Relaxed surfaces of TiSi17N24 (Pm)

Miller indices refer to the conventional cell with roughly a = 7.6 Å, b = 8.8 Å, c = 7.6 Å, beta = 120.0°. A slab's termination, or an adsorbate's site, needn't be the most stable one. Unless it was free, the lattice is the bulk crystal's, which may come from another functional.

A (10-2) slab (72 N, 51 Si and 3 Ti atoms), relaxed in r2SCAN with the first 54 atoms held:
126
Lattice="8.7861 0 0 0 13.256 0 0 0 26.2555" pbc="T T F"
Si 2.931 3.946 10.952
Si 5.855 3.946 10.952
Si 0 4.025 10.995
N 2.934 2.223 11.163
N 5.852 2.223 11.163
N 1.478 11.063 11.18
N 4.393 11.073 11.162
N 7.308 11.063 11.18
N 0 2.338 11.282
Si 1.48 9.347 11.378
Si 7.307 9.347 11.378
Si 4.393 9.35 11.372
N 0 8.883 12.136
N 2.939 8.861 12.194
N 5.848 8.861 12.194
N 2.941 4.629 12.545
N 5.845 4.629 12.545
Si 1.471 12.127 12.548
Si 4.393 12.118 12.549
Si 7.315 12.127 12.548
N 0 13.093 12.532
N 0 4.76 12.572
N 2.934 13.073 12.583
N 5.852 13.073 12.583
Si 2.935 1.548 12.765
Si 5.851 1.548 12.765
Si 0 1.57 12.812
Si 1.501 5.108 13.393
Si 4.393 5.128 13.372
Si 7.285 5.108 13.393
N 4.393 6.862 13.542
N 1.481 1.994 13.622
N 4.393 2.003 13.605
N 7.305 1.994 13.622
N 1.611 6.804 13.59
N 7.175 6.804 13.59
Si 2.969 7.825 13.592
Si 5.817 7.825 13.592
Ti 0 7.768 13.656
N 1.463 11.129 13.975
N 4.393 11.095 13.955
N 7.323 11.129 13.975
Si 2.931 10.594 14.763
Si 5.855 10.594 14.763
Si 0 10.674 14.807
N 1.478 4.456 14.991
N 4.393 4.466 14.973
N 7.308 4.456 14.991
N 2.934 8.871 14.975
N 5.852 8.871 14.975
N 0 8.986 15.094
Si 1.48 2.739 15.189
Si 4.393 2.742 15.183
Si 7.307 2.739 15.189
N 1.484 5.206 7.557
N 4.393 5.163 7.568
N 7.302 5.206 7.557
Si 4.393 6.746 7.688
Si 1.466 6.784 7.688
Si 7.32 6.784 7.688
N 0 7.768 7.706
N 2.938 7.752 7.698
N 5.848 7.752 7.698
N 2.922 2.733 8.509
N 5.865 2.733 8.509
N 0 2.835 8.464
Si 1.476 3.824 8.511
Si 4.393 3.768 8.514
Si 7.31 3.824 8.511
N 0 10.931 8.808
N 2.943 10.908 8.779
N 5.843 10.908 8.779
Si 0 9.14 8.895
Si 2.939 9.121 8.88
Si 5.847 9.121 8.88
N 1.586 0.163 9.497
N 7.2 0.163 9.497
N 4.393 0.25 9.482
Si 1.495 11.654 9.513
Si 4.393 11.688 9.496
Si 7.291 11.654 9.513
Ti 0 1.303 9.655
Si 2.951 1.297 9.651
Si 5.835 1.297 9.651
N 4.393 8.747 9.741
N 1.474 8.765 9.731
N 7.312 8.765 9.731
N 1.467 4.417 10.179
N 4.393 4.388 10.168
N 7.319 4.417 10.179
N 0 2.257 16.045
N 2.932 2.32 15.989
N 5.854 2.32 15.989
N 2.941 11.171 16.383
N 5.845 11.171 16.383
Si 1.478 5.431 16.475
Si 4.393 5.407 16.479
Si 7.308 5.431 16.475
N 0 11.304 16.455
N 0 6.487 16.609
N 2.934 6.472 16.636
N 5.852 6.472 16.636
Si 0 8.322 16.712
Si 2.931 8.294 16.651
Si 5.855 8.294 16.651
Si 1.496 10.881 17.3
Si 4.393 10.86 17.257
Si 7.29 10.881 17.3
N 4.393 9.033 17.364
N 1.476 9.051 17.394
N 7.31 9.051 17.394
Si 2.935 2.964 17.643
Si 5.851 2.964 17.643
N 4.393 4.009 17.642
N 1.479 4.053 17.639
N 7.307 4.053 17.639
Si 0 3.091 17.677
Ti 0 0.199 17.855
N 1.56 12.24 18.403
N 7.226 12.24 18.403
N 4.393 12.269 18.413
Si 2.934 13.233 18.493
Si 5.852 13.233 18.493
N 2.903 1.575 18.584
N 5.883 1.575 18.584
N 0 1.708 18.664

A (20-1) slab (72 N, 51 Si and 3 Ti atoms), relaxed in r2SCAN with the first 54 atoms held:
126
Lattice="8.7861 0 0 0 13.2473 0 0 0 26.1872" pbc="T T F"
Si 1.471 3.905 10.982
Si 4.393 3.901 10.99
Si 7.315 3.905 10.982
N 1.478 2.187 11.209
N 4.393 2.177 11.191
N 7.308 2.187 11.209
N 2.934 11.003 11.203
N 5.852 11.003 11.203
N 0 11.164 11.164
Si 2.969 9.281 11.408
Si 5.817 9.281 11.408
Ti 0 9.307 11.489
N 4.393 8.751 12.214
N 1.611 8.764 12.289
N 7.175 8.764 12.289
N 1.463 4.633 12.563
N 4.393 4.598 12.583
N 7.323 4.633 12.563
Si 2.935 12.045 12.595
Si 5.851 12.045 12.595
Si 0 12.096 12.6
N 1.481 13.009 12.643
N 4.393 13 12.626
N 7.305 13.009 12.643
Si 1.48 1.491 12.791
Si 4.393 1.488 12.785
Si 7.307 1.491 12.791
Si 2.931 5.043 13.424
Si 5.855 5.043 13.424
Si 0 5.121 13.377
N 0 6.853 13.538
N 0 1.911 13.574
N 2.939 1.951 13.622
N 5.848 1.951 13.622
N 2.941 6.764 13.639
N 5.845 6.764 13.639
Si 4.393 7.729 13.625
Si 1.501 7.738 13.653
Si 7.285 7.738 13.653
N 0 10.98 13.954
N 2.934 11.014 13.997
N 5.852 11.014 13.997
Si 1.471 10.506 14.796
Si 4.393 10.502 14.804
Si 7.315 10.506 14.796
N 2.934 4.356 15.018
N 5.852 4.356 15.018
N 0 4.517 14.978
N 1.478 8.788 15.023
N 4.393 8.777 15.005
N 7.308 8.788 15.023
Si 2.969 2.634 15.222
Si 5.817 2.634 15.222
Ti 0 2.66 15.304
N 0 5.318 7.244
Si 0 6.888 7.535
N 2.899 5.146 7.649
N 5.887 5.146 7.649
Si 2.918 6.737 7.716
Si 5.868 6.737 7.716
N 4.393 7.709 7.728
N 1.498 7.802 7.663
N 7.288 7.802 7.663
Ti 0 3.797 8.325
N 1.566 2.626 8.525
N 7.22 2.626 8.525
N 4.393 2.68 8.529
Si 2.955 3.72 8.561
Si 5.831 3.72 8.561
N 4.393 10.909 8.818
N 1.474 10.952 8.802
N 7.313 10.952 8.802
Si 4.393 9.106 8.893
Si 1.479 9.157 8.872
Si 7.307 9.157 8.872
N 0 0.261 9.492
Si 0 11.714 9.499
Si 2.936 11.658 9.547
Si 5.85 11.658 9.547
N 2.938 0.203 9.553
N 5.848 0.203 9.553
Si 1.483 1.279 9.69
Si 4.393 1.267 9.687
Si 7.303 1.279 9.69
N 2.927 8.745 9.743
N 5.86 8.745 9.743
N 0 8.789 9.653
N 2.936 4.343 10.208
N 5.85 4.343 10.208
N 0 4.365 10.184
N 4.393 2.215 16.034
N 1.612 2.123 16.102
N 7.174 2.123 16.102
N 1.461 11.092 16.437
N 4.393 11.088 16.444
N 7.325 11.092 16.437
Si 0 5.331 16.507
Si 2.93 5.293 16.528
Si 5.856 5.293 16.528
N 1.469 6.368 16.699
N 4.393 6.356 16.681
N 7.317 6.368 16.699
Si 1.467 8.177 16.687
Si 4.393 8.168 16.672
Si 7.319 8.177 16.687
Si 0 10.738 17.293
Si 2.927 10.736 17.293
Si 5.859 10.736 17.293
N 0 8.931 17.398
N 2.932 8.93 17.395
N 5.854 8.93 17.395
N 0 3.824 17.565
Si 1.511 2.822 17.702
Si 7.275 2.822 17.702
Si 4.393 2.865 17.681
N 2.935 3.918 17.713
N 5.851 3.918 17.713
N 0 12.143 18.457
N 2.927 12.141 18.452
N 5.86 12.141 18.452
Si 1.465 13.137 18.51
Si 4.393 13.133 18.473
Si 7.321 13.137 18.51
N 4.393 1.466 18.623
N 1.46 1.468 18.709
N 7.326 1.468 18.709

A (100) slab (48 N, 34 Si and 2 Ti atoms), relaxed in r2SCAN with the first 36 atoms held:
84
Lattice="7.6233 0 0 0 8.7861 0 0 0 26.7301" pbc="T T F"
Si 2.444 1.471 11.207
Si 2.444 4.393 11.216
Si 2.444 7.315 11.207
Si 5.413 1.501 11.603
Si 5.435 4.393 11.582
Si 5.413 7.285 11.603
N 6.237 0 11.946
N 6.264 2.941 12.078
N 6.264 5.845 12.078
N 1.023 1.463 12.212
N 1.043 4.393 12.247
N 1.023 7.323 12.212
N 3.819 1.478 12.264
N 3.837 4.393 12.253
N 3.819 7.308 12.264
Si 0.193 0 12.673
Si 0.238 2.931 12.752
Si 0.238 5.855 12.752
Si 3.63 1.48 13.981
Si 3.636 4.393 13.978
Si 3.63 7.307 13.981
N 2.874 0 14.449
N 7.539 0 14.361
N 0.035 2.934 14.476
N 2.816 2.939 14.471
N 2.816 5.848 14.471
N 0.035 5.852 14.476
N 5.201 1.481 14.718
N 5.218 4.393 14.708
N 5.201 7.305 14.718
Si 6.013 0 15.138
Si 6.06 2.935 15.16
Si 6.06 5.851 15.16
Si 1.424 2.969 15.515
Si 1.424 5.817 15.515
Ti 1.36 0 15.572
N 2.961 0 7.527
N 6.204 0 7.804
N 6.261 2.975 7.852
Si 7.104 4.393 7.913
N 6.261 5.811 7.852
N 3.467 2.69 7.952
N 3.467 6.096 7.952
N 1.112 4.393 8.255
Si 6.752 1.448 8.485
Si 6.752 7.339 8.485
Si 1.7 0 8.592
Ti 4.307 0 8.592
N 0.83 1.497 8.586
Si 1.977 2.871 8.64
Si 1.977 5.916 8.64
N 0.83 7.289 8.586
Si 4.785 2.991 8.878
Si 4.785 5.795 8.878
N 5.392 1.594 9.805
N 5.392 7.192 9.805
N 5.046 4.393 9.877
N 2.538 0 10.22
N 2.339 2.94 10.346
N 2.339 5.846 10.346
N 1.48 1.605 16.545
N 1.511 4.393 16.468
N 1.48 7.182 16.545
N 6.251 0 16.869
N 6.17 2.93 16.903
N 6.17 5.856 16.903
Si 6.463 1.462 17.857
Si 6.462 4.393 17.86
Si 6.463 7.324 17.857
Si 1.523 4.393 18.24
Si 1.493 1.504 18.29
Si 1.493 7.282 18.29
N 2.43 0 18.627
Si 4.059 0 18.731
N 2.47 2.944 18.688
Si 4.101 2.931 18.712
N 2.47 5.842 18.688
Si 4.101 5.855 18.712
N 4.873 1.451 18.779
N 4.898 4.393 18.816
N 4.873 7.335 18.779
N 0.059 4.393 18.912
N 0.023 1.464 18.957
N 0.023 7.322 18.957

A (10-1) slab (48 N, 34 Si and 2 Ti atoms), relaxed in r2SCAN with the first 36 atoms held:
84
Lattice="7.6634 0 0 0 8.7861 0 0 0 26.6604" pbc="T T F"
Si 6.201 0 11.176
Si 6.292 2.931 11.177
Si 6.292 5.855 11.177
Si 1.614 2.969 11.538
Si 1.614 5.817 11.538
Ti 1.631 0 11.622
N 2.5 1.611 12.045
N 2.474 4.393 11.974
N 2.5 7.175 12.045
N 4.78 0 12.178
N 0.018 2.934 12.218
N 4.907 2.941 12.22
N 4.907 5.845 12.22
N 0.018 5.852 12.218
N 7.522 0 12.264
Si 4.07 1.501 12.717
Si 4.063 4.393 12.689
Si 4.07 7.285 12.717
Si 7.471 2.935 13.943
Si 7.471 5.851 13.943
Si 7.428 0 13.973
N 3.841 1.478 14.428
N 3.841 4.393 14.408
N 6.658 4.393 14.445
N 3.841 7.308 14.428
N 6.658 1.481 14.465
N 6.658 7.305 14.465
N 1.407 0 14.592
N 1.399 2.934 14.646
N 1.399 5.852 14.646
Si 2.238 1.471 15.087
Si 2.245 4.393 15.091
Si 2.238 7.315 15.087
Si 5.232 4.393 15.447
Si 5.232 1.48 15.454
Si 5.232 7.307 15.454
N 7.541 1.416 7.833
N 2.738 1.518 7.763
N 2.772 4.393 7.84
N 7.633 4.393 7.783
N 2.738 7.268 7.763
N 7.541 7.37 7.833
Si 3.578 2.932 7.879
Si 3.578 5.854 7.879
N 5.195 2.934 8.12
N 5.195 5.852 8.12
Si 3.331 0 8.326
N 5.028 0 8.291
Si 6.077 1.432 8.522
Si 6.171 4.393 8.48
Si 6.077 7.354 8.522
Si 1.209 1.531 8.726
Si 1.209 7.255 8.726
Si 1.208 4.393 8.822
N 1.837 0 9.565
N 1.464 2.933 9.794
N 1.464 5.853 9.794
N 6.224 4.393 10.249
N 6.205 1.467 10.28
N 6.205 7.319 10.28
N 5.24 0 16.363
N 5.296 2.935 16.398
N 5.296 5.851 16.398
N 2.337 1.464 16.825
N 2.343 4.393 16.831
N 2.337 7.322 16.825
Si 2.522 0 17.761
Si 2.635 2.929 17.786
Si 2.635 5.857 17.786
Si 5.342 2.963 18.172
Si 5.342 5.823 18.172
Ti 5.263 0 18.312
N 6.314 4.393 18.521
Si 0.281 4.393 18.622
N 0.956 0 18.697
Si 0.234 1.507 18.715
N 6.291 1.629 18.742
N 6.291 7.157 18.742
Si 0.234 7.279 18.715
N 1.094 2.936 18.752
N 3.866 2.921 18.829
N 1.094 5.85 18.752
N 3.866 5.865 18.829
N 3.663 0 18.941
